Relaxed point defects in AlZr4N3 (P63/mmc)

Each is one defect in a periodic cell, named by the atoms that it adds and removes. Nearby atoms may have rearranged, and its site needn't be the most stable one. Unless it was free, the lattice is the bulk crystal's, which may come from another functional.

O in place of one N atom (Al14N41OZr56), relaxed in r2SCAN:
112
Lattice="-8.0957 -2.8044 0 6.4766 -5.6089 0 0 0 25.0467" pbc="T T T"
N -3.23 -5.623 0
N -0.009 -5.62 0.001
N 3.257 -5.611 0.001
O -8.093 -2.803 0.001
N -4.871 -2.8 0
N -1.606 -2.79 0
N 1.616 -2.787 0.001
Zr -1.613 -6.493 1.403
Zr 1.613 -6.543 1.363
Zr -6.433 -3.766 1.403
Zr -3.236 -3.738 1.353
Zr 0.007 -3.73 1.362
Zr 3.245 -3.746 1.363
Zr -1.661 -0.955 1.403
N -0.004 -7.481 2.633
N -4.855 -4.674 2.645
N -1.615 -4.672 2.645
N 1.622 -4.673 2.64
N 4.866 -4.676 2.634
N -3.237 -1.868 2.646
N 0.002 -1.861 2.634
Zr -3.246 -5.608 3.932
Zr 0.005 -5.612 3.94
Zr 3.243 -5.603 3.941
Zr -8.093 -2.803 3.935
Zr -4.85 -2.794 3.932
Zr -1.611 -2.812 3.932
Zr 1.617 -2.803 3.94
Al -1.623 -6.545 6.263
Al 1.624 -6.542 6.265
Al -6.474 -3.731 6.263
Al -3.237 -3.738 6.262
Al 0.001 -3.743 6.265
Al 3.237 -3.735 6.265
Al -1.612 -0.938 6.263
Zr -3.237 -5.607 8.591
Zr 0.002 -5.609 8.589
Zr 3.241 -5.607 8.589
Zr -8.094 -2.803 8.589
Zr -4.855 -2.803 8.591
Zr -1.617 -2.804 8.591
Zr 1.62 -2.803 8.589
N 0.002 -7.478 9.888
N -4.856 -4.673 9.888
N -1.617 -4.673 9.888
N 1.621 -4.673 9.887
N 4.86 -4.673 9.888
N -3.236 -1.868 9.887
N 0.002 -1.868 9.888
Zr -1.617 -6.542 11.157
Zr 1.622 -6.543 11.157
Zr -6.474 -3.738 11.157
Zr -3.236 -3.738 11.158
Zr 0.002 -3.738 11.157
Zr 3.24 -3.738 11.157
Zr -1.617 -0.934 11.157
N -3.236 -5.608 12.524
N 0.002 -5.608 12.524
N 3.241 -5.608 12.524
N -8.094 -2.803 12.524
N -4.856 -2.803 12.524
N -1.617 -2.803 12.524
N 1.621 -2.803 12.524
Zr 0.002 -7.477 13.891
Zr -4.855 -4.673 13.891
Zr -1.617 -4.672 13.892
Zr 1.621 -4.673 13.89
Zr 4.859 -4.673 13.891
Zr -3.237 -1.869 13.892
Zr 0.002 -1.869 13.891
N -1.617 -6.543 15.16
N 1.621 -6.543 15.161
N -6.475 -3.738 15.16
N -3.236 -3.738 15.161
N 0.002 -3.738 15.161
N 3.241 -3.738 15.161
N -1.616 -0.933 15.161
Zr -3.235 -5.608 16.459
Zr 0.002 -5.607 16.457
Zr 3.24 -5.608 16.457
Zr -8.094 -2.803 16.459
Zr -4.856 -2.804 16.459
Zr -1.617 -2.803 16.459
Zr 1.622 -2.804 16.457
Al -0.003 -7.474 18.785
Al -4.853 -4.675 18.783
Al -1.616 -4.67 18.783
Al 1.62 -4.673 18.786
Al 4.858 -4.679 18.785
Al -3.24 -1.87 18.783
Al 0.008 -1.866 18.785
Zr -3.231 -5.608 21.108
Zr -0.003 -5.598 21.116
Zr 3.236 -5.617 21.116
Zr -8.093 -2.803 21.113
Zr -4.857 -2.807 21.108
Zr -1.619 -2.799 21.108
Zr 1.632 -2.803 21.116
N -1.617 -6.549 22.414
N 1.623 -6.543 22.403
N -6.48 -3.735 22.414
N -3.236 -3.738 22.409
N 0.001 -3.739 22.403
N 3.241 -3.737 22.403
N -1.611 -0.93 22.414
Zr 0.047 -7.456 23.645
Zr 4.819 -4.645 23.645
Zr -0.001 -1.917 23.645
Zr -4.859 -4.666 23.686
Zr -1.621 -4.68 23.685
Zr 1.621 -4.672 23.695
Zr -3.227 -1.868 23.686

One Zr vacancy (Al14N42Zr55), relaxed in r2SCAN:
111
Lattice="-8.0957 -2.8044 0 6.4766 -5.6089 0 0 0 25.0467" pbc="T T T"
N 3.247 -5.605 0
N -4.865 -2.799 0
N -1.62 -2.814 0
Zr 1.567 -6.546 1.382
Zr -3.21 -3.784 1.382
Zr -0.031 -3.784 1.365
Zr -6.5 -3.69 1.365
Zr 3.293 -3.744 1.365
Zr -1.595 -0.888 1.382
N -4.855 -4.678 2.616
N 1.614 -4.674 2.616
N -3.238 -1.87 2.637
N 0.003 -1.865 2.616
N 0.062 -7.522 2.668
N 4.789 -4.706 2.668
N -1.612 -4.599 2.668
Zr -1.622 -8.364 3.871
Zr -3.195 -5.631 3.871
Zr -0.041 -5.636 3.871
Zr 1.619 -2.804 3.92
Zr 3.187 -5.626 3.968
Zr -4.817 -2.84 3.968
Zr -1.608 -2.751 3.968
Al -1.619 -6.544 6.24
Al 0.016 -3.78 6.238
Al -6.52 -3.732 6.238
Al 3.266 -3.705 6.238
Al 1.553 -6.562 6.252
Al -3.19 -3.788 6.252
Al -1.602 -0.868 6.252
Zr -1.616 -8.409 8.594
Zr -3.236 -5.614 8.594
Zr -0.005 -5.609 8.594
Zr 3.232 -5.606 8.569
Zr -4.857 -2.811 8.569
Zr -1.614 -2.8 8.569
Zr 1.619 -2.804 8.576
N 0.006 -7.481 9.882
N -4.859 -4.675 9.877
N -1.62 -4.668 9.882
N 1.619 -4.673 9.877
N 4.852 -4.678 9.882
N -3.238 -1.87 9.872
N 0.001 -1.87 9.877
Zr 1.619 -6.545 11.146
Zr -6.474 -3.739 11.148
Zr -3.237 -3.739 11.146
Zr -0.001 -3.737 11.148
Zr 3.237 -3.742 11.148
Zr -1.62 -0.934 11.146
Zr -1.619 -6.544 11.154
N -3.238 -5.608 12.521
N 0 -5.609 12.521
N 3.238 -5.609 12.52
N -4.857 -2.805 12.52
N -1.619 -2.804 12.52
N 1.619 -2.804 12.521
N 0 0 12.521
Zr 0 -7.478 13.888
Zr -4.859 -4.673 13.888
Zr -1.619 -4.675 13.888
Zr 1.62 -4.673 13.888
Zr 4.858 -4.674 13.888
Zr -3.238 -1.87 13.887
Zr 0 -1.871 13.888
N -1.619 -6.544 15.158
N 1.62 -6.545 15.157
N -6.476 -3.74 15.158
N -3.238 -3.738 15.157
N 0 -3.739 15.158
N 3.238 -3.739 15.158
N -1.62 -0.935 15.157
Zr -3.238 -5.608 16.455
Zr 0 -5.609 16.455
Zr 3.239 -5.609 16.461
Zr -4.857 -2.804 16.461
Zr -1.62 -2.805 16.461
Zr 1.619 -2.804 16.465
Zr -0.001 0 16.455
Al -0.005 -7.483 18.791
Al -4.846 -4.67 18.79
Al -1.613 -4.676 18.791
Al 1.617 -4.686 18.79
Al 4.856 -4.668 18.791
Al -3.238 -1.87 18.792
Al -0.009 -1.861 18.79
Zr -3.236 -5.602 21.124
Zr 0.004 -5.614 21.124
Zr 3.247 -5.608 21.108
Zr 6.47 -5.61 21.124
Zr -4.863 -2.798 21.108
Zr -1.622 -2.813 21.108
Zr 1.619 -2.804 21.089
N -1.619 -6.544 22.444
N 1.616 -6.548 22.438
N -0.005 -3.763 22.42
N -6.495 -3.723 22.42
N -3.233 -3.74 22.438
N 3.262 -3.732 22.42
N -1.621 -0.93 22.438
Zr -4.881 -4.659 23.667
Zr 1.644 -4.661 23.667
Zr -3.238 -1.87 23.69
Zr -0.002 -1.898 23.667
Zr -0.033 -7.456 23.753
Zr -1.622 -4.713 23.753
Zr 4.893 -4.657 23.753
N -3.323 -5.558 24.988
N 0.086 -5.56 24.988
N 1.619 -2.804 25.034
N -0.001 -0.099 24.988
